Relaxed structures: P4/nmm BaHBr(101) on R3m BaTiO3(11-20)

3 cells of BaHBr(101) on 5 of BaTiO3(11-20), with [1-1-1] along [1-100]; the film is strained by +0.8% and −3.7% in the plane and +1.2% along its normal. The learned potential PET-MAD placed the film on the substrate, for up to three pairs of terminations. DFT then relaxed up to 6 Å on each side of the interface, with the rest of the substrate held and the rest of the film rigid, and the same atoms of each slab alone.

The interface (65 Ba, 30 Br, 30 H, 105 O and 35 Ti atoms), relaxed in r2SCAN+rVV10:
265
Lattice="-7.9878 5.6645 0 -4.0322 -11.3289 0 0 0 53.76" pbc="T T F"
O -6.059 -7.097 7.321
O -10.045 -1.433 7.321
O -6.043 -1.433 7.321
O -2.042 -1.433 7.321
O -6.028 4.232 7.321
Ba -8.038 -5.687 8.353
Ba -4.036 -5.687 8.353
Ba -8.023 -0.022 8.353
Ba -4.021 -0.022 8.353
Ba -0.019 -0.022 8.353
O -4.073 -8.662 8.496
O -8.06 -2.998 8.496
O -4.058 -2.998 8.496
O -8.044 2.667 8.496
O -4.043 2.667 8.496
Ti -6.029 -8.298 8.576
Ti -10.016 -2.633 8.576
Ti -6.014 -2.633 8.576
Ti -2.012 -2.633 8.576
Ti -5.999 3.031 8.576
O -10.063 -4.42 9.837
O -6.061 -4.42 9.837
O -2.059 -4.42 9.837
O -6.046 1.244 9.837
O -2.044 1.244 9.837
O -6.064 -7.171 9.987
O -10.05 -1.506 9.987
O -6.048 -1.506 9.987
O -2.047 -1.506 9.987
O -6.033 4.158 9.987
O -8.095 -5.716 11.298
O -4.093 -5.716 11.298
Ti -9.962 -5.585 11.295
Ti -5.96 -5.585 11.295
O -8.079 -0.052 11.298
O -4.078 -0.052 11.298
O -0.076 -0.052 11.298
Ti -9.947 0.079 11.295
Ti -5.945 0.079 11.295
Ti -1.944 0.079 11.295
Ba -4.028 -8.506 11.351
Ba -8.014 -2.841 11.351
Ba -4.012 -2.841 11.351
Ba -7.998 2.823 11.351
Ba -3.997 2.823 11.351
O -10.059 -4.327 12.716
O -6.057 -4.327 12.716
O -2.055 -4.327 12.716
O -6.042 1.338 12.716
O -2.04 1.338 12.716
O -6.065 -7.159 12.751
O -10.051 -1.495 12.751
O -6.049 -1.495 12.751
O -2.048 -1.495 12.751
O -6.034 4.17 12.751
O -4.093 -8.558 14.147
Ti -5.987 -8.443 14.147
Ba -8.021 -5.668 14.147
Ba -4.02 -5.668 14.147
O -8.079 -2.893 14.147
O -4.077 -2.893 14.147
Ti -9.973 -2.778 14.147
Ti -5.972 -2.778 14.147
Ti -1.97 -2.778 14.147
Ba -8.006 -0.004 14.147
Ba -4.004 -0.004 14.147
Ba -0.003 -0.004 14.147
O -8.064 2.771 14.147
O -4.062 2.771 14.147
Ti -5.956 2.886 14.147
O -6.065 -7.159 15.543
O -10.051 -1.495 15.543
O -6.049 -1.495 15.543
O -2.048 -1.495 15.543
O -6.034 4.17 15.543
O -10.059 -4.327 15.578
O -6.057 -4.327 15.578
O -2.055 -4.327 15.578
O -6.042 1.338 15.578
O -2.04 1.338 15.578
Ba -4.027 -8.5 16.974
O -8.087 -5.725 16.974
O -4.085 -5.725 16.974
Ti -9.981 -5.61 16.974
Ti -5.979 -5.61 16.974
Ba -8.013 -2.836 16.974
Ba -4.012 -2.836 16.974
O -8.071 -0.061 16.974
O -4.07 -0.061 16.974
O -0.068 -0.061 16.974
Ti -9.966 0.054 16.974
Ti -5.964 0.054 16.974
Ti -1.962 0.054 16.974
Ba -7.998 2.829 16.974
Ba -3.997 2.829 16.974
O -6.065 -7.159 18.405
O -10.059 -4.327 18.369
O -6.057 -4.327 18.369
O -2.055 -4.327 18.369
O -10.051 -1.495 18.405
O -6.049 -1.495 18.405
O -2.048 -1.495 18.405
O -6.042 1.338 18.369
O -2.04 1.338 18.369
O -6.034 4.17 18.405
O -4.093 -8.558 19.8
Ti -5.987 -8.443 19.8
Ba -8.021 -5.668 19.8
Ba -4.02 -5.668 19.8
O -8.079 -2.893 19.8
O -4.077 -2.893 19.8
Ti -9.973 -2.778 19.8
Ti -5.972 -2.778 19.8
Ti -1.97 -2.778 19.8
Ba -8.006 -0.004 19.8
Ba -4.004 -0.004 19.8
Ba -0.003 -0.004 19.8
O -8.064 2.771 19.8
O -4.062 2.771 19.8
Ti -5.956 2.886 19.8
O -6.058 -7.162 21.185
O -6.048 -4.314 21.247
O -10.044 -1.517 21.184
O -6.051 -1.491 21.194
O -2.058 -1.483 21.174
O -6.045 1.329 21.246
O -6.037 4.149 21.205
O -10.056 -4.343 21.256
O -2.049 -4.31 21.259
O -2.061 1.353 21.263
Ba -4.001 -8.519 22.549
O -8.08 -5.751 22.625
O -4.077 -5.734 22.642
Ti -5.937 -5.606 22.618
Ba -8.022 -2.863 22.604
Ba -3.994 -2.853 22.627
O -8.059 -0.07 22.613
O -4.114 -0.066 22.631
Ti -5.972 0.003 22.599
Ti -1.974 0.038 22.638
O -0.104 -0.04 22.635
Ba -7.996 2.82 22.639
Ba -4.021 2.794 22.611
Ti -9.954 -5.675 22.672
Ti -9.913 0.099 22.682
O -2.058 -1.51 23.948
O -6.052 -7.141 24.01
O -6.076 -1.505 24.002
O -10.015 -4.387 24.092
O -6.043 -4.428 24.079
O -2.03 -4.394 24.096
O -10.021 -1.435 24.061
O -2.107 1.224 24.127
O -6.096 1.299 24.06
O -6.061 4.243 24.083
O -4.08 -8.671 25.22
Ti -5.954 -8.435 25.295
Ti -9.972 -2.746 25.308
Ba -7.982 -5.818 25.388
Ba -12.015 -5.664 25.387
O -8.067 -3.01 25.417
O -4.061 -2.951 25.361
Ti -5.974 -2.723 25.37
Ti -1.971 -2.597 25.442
Ti -5.998 2.593 25.418
O -4.102 2.748 25.361
O -8.096 2.79 25.404
Ba -4.004 -5.737 25.51
Ba -4.077 -0.022 25.67
Ba -8 -0.096 25.88
O -1.959 -1.242 26.62
O -5.968 -1.564 26.696
O -6.027 -7.578 26.824
O -6.073 1.544 26.847
O -10.177 -1.948 26.876
Br -10.107 -6.661 27.731
Br -2.332 -4.077 27.738
Br -6.273 -4.647 27.81
H -4.061 -9.789 28.165
H -3.829 0.012 28.391
H -7.833 -1.642 28.607
Ba -9.406 -3.658 28.906
Ba -1.384 -0.445 29.086
Ba -5.347 -1.99 29.154
Ba -5.025 -7.468 29.267
Ba -4.981 2.084 29.359
Ba -8.896 0.063 30.001
H -6.466 -9.462 30.082
H -10.559 -1.846 30.289
H -6.343 0.121 30.354
Br -7.916 -6.442 30.844
Br -7.887 2.962 30.929
Br -3.971 -4.589 30.97
Br -11.456 -4.703 31.515
Br -7.54 -2.734 31.627
Br -3.422 -0.92 31.657
H -5.002 -7.405 32.224
H -4.962 2.048 32.22
H -8.961 0.135 32.492
Ba -6.46 -9.392 32.905
Ba -10.511 -1.913 33.028
Ba -6.375 0.026 33.065
Ba -6.066 -5.264 33.445
Ba -2.059 -3.376 33.445
Ba -6.04 4.176 33.445
H -7.531 -7.296 34.197
H -3.525 -5.408 34.197
H -7.506 2.145 34.197
Br -9.04 -4.346 34.815
Br -5.033 -2.458 34.815
Br -1.027 -0.57 34.815
Br -4.562 -8.255 35.523
Br -8.543 -0.702 35.523
Br -4.537 1.186 35.523
H -6.073 -5.307 36.139
H -2.066 -3.419 36.139
H -6.048 4.134 36.139
Ba -7.539 -7.339 36.891
Ba -3.533 -5.451 36.891
Ba -7.514 2.102 36.891
Ba -11.167 -5.077 37.337
Ba -7.16 -3.189 37.337
Ba -3.153 -1.301 37.337
H -8.626 -5.22 38.089
H -4.619 -3.332 38.089
H -0.612 -1.444 38.089
Br -6.153 -9.823 38.708
Br -10.134 -2.271 38.708
Br -6.128 -0.383 38.708
Br -5.656 -6.179 39.415
Br -1.65 -4.291 39.415
Br -5.631 3.262 39.415
H -11.174 -5.12 40.031
H -7.167 -3.232 40.031
H -3.16 -1.343 40.031
Ba -8.633 -5.263 40.783
Ba -4.627 -3.375 40.783
Ba -0.62 -1.487 40.783
Ba -4.273 -8.666 41.229
Ba -8.254 -1.113 41.229
Ba -4.248 0.775 41.229
H -9.718 -3.131 41.972
H -5.712 -1.243 41.972
H -1.705 0.646 41.972
Br -7.227 -7.75 42.628
Br -3.22 -5.861 42.628
Br -7.201 1.691 42.628
Br -10.759 -5.96 43.235
Br -6.753 -4.072 43.235
Br -2.746 -2.184 43.235
H -4.26 -8.703 44.027
H -8.241 -1.15 44.027
H -4.234 0.738 44.027
Ba -9.712 -3.187 44.638
Ba -5.705 -1.299 44.638
Ba -1.698 0.589 44.638
Ba -5.377 -6.481 45.204
Ba -9.358 1.072 45.204
Ba -5.351 2.96 45.204
H -6.774 -8.653 45.847
H -2.767 -6.765 45.847
H -6.748 0.788 45.847
Br -8.323 -5.525 46.444
Br -4.316 -3.637 46.444
Br -8.297 3.915 46.444

The strained slab of P4/nmm BaHBr(101) alone (30 Ba, 30 Br and 30 H atoms), relaxed in r2SCAN+rVV10:
90
Lattice="-7.9878 5.6645 0 -4.0322 -11.3289 0 0 0 32" pbc="T T F"
Br -6.361 -5.057 6.665
Br -2.351 -3.165 6.665
Br -6.336 4.386 6.666
H -3.928 -9.473 7.266
H -7.908 -1.922 7.263
H -3.902 -0.032 7.266
Ba -9.309 -4.097 7.901
Ba -5.301 -2.209 7.899
Ba -1.297 -0.318 7.902
Ba -4.97 -7.386 8.48
Ba -8.949 0.164 8.481
Ba -4.944 2.055 8.479
H -6.446 -9.415 9.081
H -10.426 -1.862 9.081
H -6.419 0.026 9.081
Br -7.932 -6.492 9.882
Br -3.925 -4.604 9.882
Br -7.906 2.947 9.882
Br -11.472 -4.7 10.481
Br -7.465 -2.81 10.479
Br -3.458 -0.923 10.481
H -4.973 -7.434 11.147
H -8.954 0.119 11.146
H -4.947 2.007 11.146
Ba -6.441 -9.453 11.881
Ba -10.422 -1.899 11.881
Ba -6.416 -0.011 11.88
Ba -6.047 -5.287 12.337
Ba -2.04 -3.398 12.337
Ba -6.021 4.154 12.337
H -7.512 -7.318 13.089
H -3.505 -5.43 13.089
H -7.487 2.123 13.089
Br -9.021 -4.369 13.707
Br -5.014 -2.48 13.707
Br -1.007 -0.592 13.707
Br -4.543 -8.277 14.414
Br -8.524 -0.725 14.414
Br -4.517 1.164 14.414
H -6.054 -5.329 15.03
H -2.047 -3.441 15.03
H -6.028 4.111 15.03
Ba -7.52 -7.361 15.782
Ba -3.513 -5.473 15.782
Ba -7.494 2.08 15.782
Ba -11.147 -5.099 16.229
Ba -7.141 -3.211 16.229
Ba -3.134 -1.323 16.229
H -8.606 -5.242 16.981
H -4.6 -3.354 16.981
H -0.593 -1.466 16.981
Br -10.115 -2.293 17.599
Br -6.108 -0.405 17.599
Br -2.102 1.484 17.599
Br -5.637 -6.201 18.306
Br -1.63 -4.313 18.306
Br -5.612 3.239 18.306
H -11.155 -5.142 18.922
H -7.148 -3.254 18.922
H -3.141 -1.365 18.922
Ba -8.614 -5.285 19.674
Ba -4.607 -3.397 19.674
Ba -0.601 -1.509 19.674
Ba -4.254 -8.688 20.121
Ba -8.235 -1.135 20.121
Ba -4.228 0.753 20.121
H -9.699 -3.153 20.863
H -5.692 -1.265 20.863
H -1.686 0.623 20.863
Br -7.207 -7.772 21.52
Br -3.201 -5.883 21.52
Br -7.182 1.669 21.52
Br -10.74 -5.982 22.126
Br -6.734 -4.094 22.126
Br -2.727 -2.206 22.126
H -4.24 -8.725 22.919
H -8.222 -1.172 22.919
H -4.215 0.716 22.919
Ba -9.692 -3.209 23.53
Ba -5.686 -1.321 23.53
Ba -1.679 0.567 23.53
Ba -5.357 -6.503 24.095
Ba -9.338 1.05 24.095
Ba -5.332 2.938 24.095
H -6.755 -8.675 24.738
H -2.748 -6.787 24.738
H -6.729 0.765 24.738
Br -8.303 -5.548 25.335
Br -4.297 -3.659 25.335
Br -8.278 3.893 25.335
